Relaxed structures from a DFT study of NH2NH adsorbed on Mo(110) precovered with 5.3 Cl per nm²

They can include metastable forms and reference structures, such as a clean host or a free molecule. Learned potentials proposed many of the starting structures, and made any amorphous part.

A slab (Cl6H3Mo64N2), relaxed in rev-vdW-DF2 with the first 32 atoms held:
75
Lattice="10.9074 0 0 -3.6358 10.2836 0 0 0 22.5" pbc="T T F"
Mo 0 0 6
Mo 2.727 0 6
Mo 5.454 0 6
Mo 8.181 0 6
Mo -0.909 2.571 6
Mo 1.818 2.571 6
Mo 4.545 2.571 6
Mo 7.272 2.571 6
Mo -1.818 5.142 6
Mo 0.909 5.142 6
Mo 3.636 5.142 6
Mo 6.363 5.142 6
Mo -2.727 7.713 6
Mo 0 7.713 6
Mo 2.727 7.713 6
Mo 5.454 7.713 6
Mo 0.909 1.285 8.226
Mo 3.636 1.285 8.226
Mo 6.363 1.285 8.226
Mo 9.089 1.285 8.226
Mo 0 3.856 8.226
Mo 2.727 3.856 8.226
Mo 5.454 3.856 8.226
Mo 8.181 3.856 8.226
Mo -0.909 6.427 8.226
Mo 1.818 6.427 8.226
Mo 4.545 6.427 8.226
Mo 7.272 6.427 8.226
Mo -1.818 8.998 8.226
Mo 0.909 8.998 8.226
Mo 3.636 8.998 8.226
Mo 6.363 8.998 8.226
Mo 10.893 0.003 10.447
Mo 7.293 2.568 10.414
Mo 3.636 5.156 10.442
Mo 5.446 7.752 10.447
Mo 8.181 0.017 10.46
Mo -0.906 2.574 10.465
Mo 1.818 2.561 10.469
Mo 4.541 2.572 10.482
Mo -1.812 5.132 10.468
Mo 0.911 5.113 10.458
Mo 6.371 5.141 10.465
Mo -2.713 7.697 10.475
Mo 0.01 7.701 10.499
Mo 2.714 7.721 10.471
Mo -0.913 10.263 10.452
Mo 1.835 10.278 10.482
Mo 5.529 3.814 12.544
Mo 1.018 1.271 12.624
Mo 3.673 1.278 12.623
Mo 8.98 1.325 12.612
Mo 8.243 3.815 12.645
Mo -0.011 3.891 12.621
Mo 1.827 6.404 12.626
Mo 4.564 6.387 12.604
Mo 7.186 6.486 12.6
Mo 6.429 8.947 12.63
Mo -1.923 9.093 12.613
Mo 6.352 1.306 12.655
Mo 2.733 3.911 12.714
Mo -0.861 6.346 12.694
Mo 3.602 8.921 12.714
Mo 0.914 9.002 12.708
N 2.247 8.552 14.344
Cl 1.172 2.934 14.581
Cl 4.362 4.75 14.564
Cl 8.295 5.448 14.576
Cl -0.779 8.252 14.588
Cl 5.246 9.929 14.561
Cl 5.019 1.315 14.79
N 2.099 7.168 14.752
H 2.2 9.183 15.158
H 2.933 6.834 15.254
H 1.27 7.066 15.357

A slab (Cl6H3Mo64N2), relaxed in rev-vdW-DF2 with the first 32 atoms held:
75
Lattice="10.9074 0 0 -3.6358 10.2836 0 0 0 22.5" pbc="T T F"
Mo 0 0 6
Mo 2.727 0 6
Mo 5.454 0 6
Mo 8.181 0 6
Mo -0.909 2.571 6
Mo 1.818 2.571 6
Mo 4.545 2.571 6
Mo 7.272 2.571 6
Mo -1.818 5.142 6
Mo 0.909 5.142 6
Mo 3.636 5.142 6
Mo 6.363 5.142 6
Mo -2.727 7.713 6
Mo 0 7.713 6
Mo 2.727 7.713 6
Mo 5.454 7.713 6
Mo 0.909 1.285 8.226
Mo 3.636 1.285 8.226
Mo 6.363 1.285 8.226
Mo 9.089 1.285 8.226
Mo 0 3.856 8.226
Mo 2.727 3.856 8.226
Mo 5.454 3.856 8.226
Mo 8.181 3.856 8.226
Mo -0.909 6.427 8.226
Mo 1.818 6.427 8.226
Mo 4.545 6.427 8.226
Mo 7.272 6.427 8.226
Mo -1.818 8.998 8.226
Mo 0.909 8.998 8.226
Mo 3.636 8.998 8.226
Mo 6.363 8.998 8.226
Mo 8.163 0.015 10.445
Mo 0.893 5.144 10.404
Mo 6.375 5.13 10.445
Mo 0.004 0.002 10.479
Mo -0.9 2.572 10.453
Mo 1.823 2.566 10.483
Mo 4.532 2.579 10.455
Mo 7.271 2.575 10.482
Mo 3.634 5.128 10.481
Mo 9.083 5.153 10.469
Mo -0.007 7.712 10.473
Mo 2.738 7.693 10.455
Mo 5.451 7.719 10.482
Mo 8.17 7.724 10.463
Mo -0.893 10.274 10.452
Mo 1.821 10.279 10.48
Mo 6.335 1.306 12.546
Mo 0.95 1.24 12.573
Mo 2.643 3.91 12.555
Mo 8.207 3.857 12.569
Mo -0.832 6.369 12.56
Mo 4.605 6.44 12.585
Mo 0.965 8.957 12.583
Mo 6.336 9.046 12.556
Mo 3.622 1.278 12.721
Mo 9.083 1.28 12.738
Mo -0.049 3.833 12.666
Mo 5.445 3.898 12.731
Mo 7.278 6.436 12.729
Mo 1.781 6.456 12.688
Mo -1.813 9.012 12.727
Mo 3.607 8.958 12.782
N 3.871 7.42 14.343
Cl 7.463 0.499 14.613
Cl -0.187 2.164 14.602
Cl 3.805 3.105 14.596
Cl 7.077 4.619 14.631
Cl 7.453 8.224 14.614
Cl -0.159 9.764 14.631
N 2.618 6.805 14.771
H 4.479 7.602 15.153
H 2.803 5.952 15.317
H 2.053 7.459 15.332

A slab (Cl6H3Mo64N2), relaxed in rev-vdW-DF2 with the first 32 atoms held:
75
Lattice="10.9074 0 0 -3.6358 10.2836 0 0 0 22.5" pbc="T T F"
Mo 0 0 6
Mo 2.727 0 6
Mo 5.454 0 6
Mo 8.181 0 6
Mo -0.909 2.571 6
Mo 1.818 2.571 6
Mo 4.545 2.571 6
Mo 7.272 2.571 6
Mo -1.818 5.142 6
Mo 0.909 5.142 6
Mo 3.636 5.142 6
Mo 6.363 5.142 6
Mo -2.727 7.713 6
Mo 0 7.713 6
Mo 2.727 7.713 6
Mo 5.454 7.713 6
Mo 0.909 1.285 8.226
Mo 3.636 1.285 8.226
Mo 6.363 1.285 8.226
Mo 9.089 1.285 8.226
Mo 0 3.856 8.226
Mo 2.727 3.856 8.226
Mo 5.454 3.856 8.226
Mo 8.181 3.856 8.226
Mo -0.909 6.427 8.226
Mo 1.818 6.427 8.226
Mo 4.545 6.427 8.226
Mo 7.272 6.427 8.226
Mo -1.818 8.998 8.226
Mo 0.909 8.998 8.226
Mo 3.636 8.998 8.226
Mo 6.363 8.998 8.226
Mo 8.189 0.012 10.448
Mo 7.254 2.572 10.446
Mo 3.652 5.15 10.446
Mo -2.701 7.712 10.446
Mo -0.914 10.265 10.445
Mo 7.26 10.282 10.431
Mo -0.906 2.586 10.475
Mo 1.81 2.574 10.463
Mo 4.542 2.563 10.458
Mo -1.812 5.129 10.468
Mo 0.896 5.127 10.468
Mo 6.371 5.146 10.456
Mo 0.01 7.707 10.493
Mo 2.71 7.725 10.474
Mo 5.448 7.731 10.469
Mo 1.834 10.273 10.48
Mo 0.99 1.295 12.594
Mo 3.7 1.281 12.596
Mo 6.405 1.31 12.598
Mo 9.029 1.266 12.605
Mo 8.224 3.815 12.611
Mo 2.676 3.906 12.609
Mo 4.511 6.443 12.592
Mo 7.21 6.429 12.592
Mo 6.432 8.959 12.605
Mo -1.917 9.073 12.601
Mo -0.012 3.863 12.721
Mo 5.455 3.858 12.695
Mo -0.923 6.393 12.658
Mo 1.911 6.385 12.662
Mo 0.914 9.024 12.715
Mo 3.605 8.975 12.738
N 2.225 8.603 14.362
Cl 5.14 2.065 14.606
Cl 1.403 2.843 14.589
Cl -1.437 4.711 14.642
Cl 5.761 5.641 14.593
Cl -0.833 8.205 14.596
Cl 5.266 9.896 14.578
N 2.097 7.212 14.777
H 2.206 9.223 15.184
H 2.936 6.899 15.284
H 1.268 7.099 15.38

A slab (Cl6H3Mo64N2), relaxed in rev-vdW-DF2 with the first 32 atoms held:
75
Lattice="10.9074 0 0 -3.6358 10.2836 0 0 0 22.5" pbc="T T F"
Mo 0 0 6
Mo 2.727 0 6
Mo 5.454 0 6
Mo 8.181 0 6
Mo -0.909 2.571 6
Mo 1.818 2.571 6
Mo 4.545 2.571 6
Mo 7.272 2.571 6
Mo -1.818 5.142 6
Mo 0.909 5.142 6
Mo 3.636 5.142 6
Mo 6.363 5.142 6
Mo -2.727 7.713 6
Mo 0 7.713 6
Mo 2.727 7.713 6
Mo 5.454 7.713 6
Mo 0.909 1.285 8.226
Mo 3.636 1.285 8.226
Mo 6.363 1.285 8.226
Mo 9.089 1.285 8.226
Mo 0 3.856 8.226
Mo 2.727 3.856 8.226
Mo 5.454 3.856 8.226
Mo 8.181 3.856 8.226
Mo -0.909 6.427 8.226
Mo 1.818 6.427 8.226
Mo 4.545 6.427 8.226
Mo 7.272 6.427 8.226
Mo -1.818 8.998 8.226
Mo 0.909 8.998 8.226
Mo 3.636 8.998 8.226
Mo 6.363 8.998 8.226
Mo 1.801 2.563 10.445
Mo 4.557 2.582 10.431
Mo 6.394 5.13 10.419
Mo 8.173 0.018 10.46
Mo 7.276 2.591 10.457
Mo 9.978 2.563 10.455
Mo -1.813 5.133 10.464
Mo 0.9 5.14 10.47
Mo 3.627 5.151 10.478
Mo -2.719 7.702 10.469
Mo 0.012 7.695 10.465
Mo 2.747 7.728 10.477
Mo 5.449 7.726 10.486
Mo -0.898 10.276 10.474
Mo 1.831 10.281 10.461
Mo 7.273 10.273 10.49
Mo 4.634 6.351 12.515
Mo 3.583 1.283 12.572
Mo 6.275 1.264 12.559
Mo 0.808 1.36 12.638
Mo 0.108 3.825 12.645
Mo 2.728 3.866 12.605
Mo 8.073 3.905 12.644
Mo 7.374 6.388 12.648
Mo -0.881 6.473 12.644
Mo 0.904 9.01 12.598
Mo 6.25 9.084 12.627
Mo 9.152 1.261 12.68
Mo 5.448 3.794 12.669
Mo -1.735 8.937 12.72
Mo 1.799 6.4 12.765
Mo 3.662 8.942 12.768
N 0.305 6.054 14.36
Cl 2.119 0.515 14.559
Cl 3.501 7.08 14.579
Cl 7.42 8.047 14.562
Cl 2.247 10.033 14.568
Cl 8.393 2.511 14.721
Cl 4.041 3.611 14.736
N 0.166 4.659 14.755
H 0.287 6.671 15.183
H 0.98 4.343 15.302
H -0.698 4.513 15.299

A slab (Cl6Mo64), relaxed in rev-vdW-DF2 with the first 32 atoms held:
70
Lattice="10.9074 0 0 -3.6358 10.2836 0 0 0 22.5" pbc="T T F"
Mo 0 0 6
Mo 2.727 0 6
Mo 5.454 0 6
Mo 8.181 0 6
Mo -0.909 2.571 6
Mo 1.818 2.571 6
Mo 4.545 2.571 6
Mo 7.272 2.571 6
Mo -1.818 5.142 6
Mo 0.909 5.142 6
Mo 3.636 5.142 6
Mo 6.363 5.142 6
Mo -2.727 7.713 6
Mo 0 7.713 6
Mo 2.727 7.713 6
Mo 5.454 7.713 6
Mo 0.909 1.285 8.226
Mo 3.636 1.285 8.226
Mo 6.363 1.285 8.226
Mo 9.089 1.285 8.226
Mo 0 3.856 8.226
Mo 2.727 3.856 8.226
Mo 5.454 3.856 8.226
Mo 8.181 3.856 8.226
Mo -0.909 6.427 8.226
Mo 1.818 6.427 8.226
Mo 4.545 6.427 8.226
Mo 7.272 6.427 8.226
Mo -1.818 8.998 8.226
Mo 0.909 8.998 8.226
Mo 3.636 8.998 8.226
Mo 6.363 8.998 8.226
Mo 8.173 0.005 10.44
Mo 4.56 2.578 10.447
Mo 7.29 2.592 10.444
Mo 0.911 5.139 10.429
Mo 6.383 5.13 10.402
Mo 5.458 0 10.466
Mo -0.907 2.567 10.463
Mo 1.825 2.57 10.482
Mo -1.813 5.13 10.472
Mo 3.635 5.146 10.478
Mo -0.009 7.698 10.455
Mo 2.722 7.725 10.496
Mo 5.442 7.722 10.492
Mo 8.183 7.701 10.464
Mo -3.629 10.265 10.49
Mo -0.899 10.272 10.478
Mo 4.644 6.34 12.547
Mo 6.364 1.229 12.551
Mo 0.883 1.287 12.605
Mo 9.156 1.267 12.639
Mo 0.043 3.804 12.65
Mo 5.492 3.803 12.635
Mo 2.625 3.904 12.609
Mo 8.07 3.942 12.635
Mo -0.82 6.42 12.581
Mo 7.329 6.401 12.631
Mo 0.876 9.033 12.62
Mo 6.246 9.083 12.636
Mo 3.635 1.337 12.658
Mo 1.806 6.457 12.662
Mo -1.747 8.914 12.71
Mo 3.67 8.963 12.774
Cl 9.358 3.02 14.549
Cl 2.104 0.433 14.573
Cl 4.002 3.228 14.582
Cl 3.402 7.035 14.561
Cl 7.425 8.031 14.555
Cl 2.269 10.061 14.574
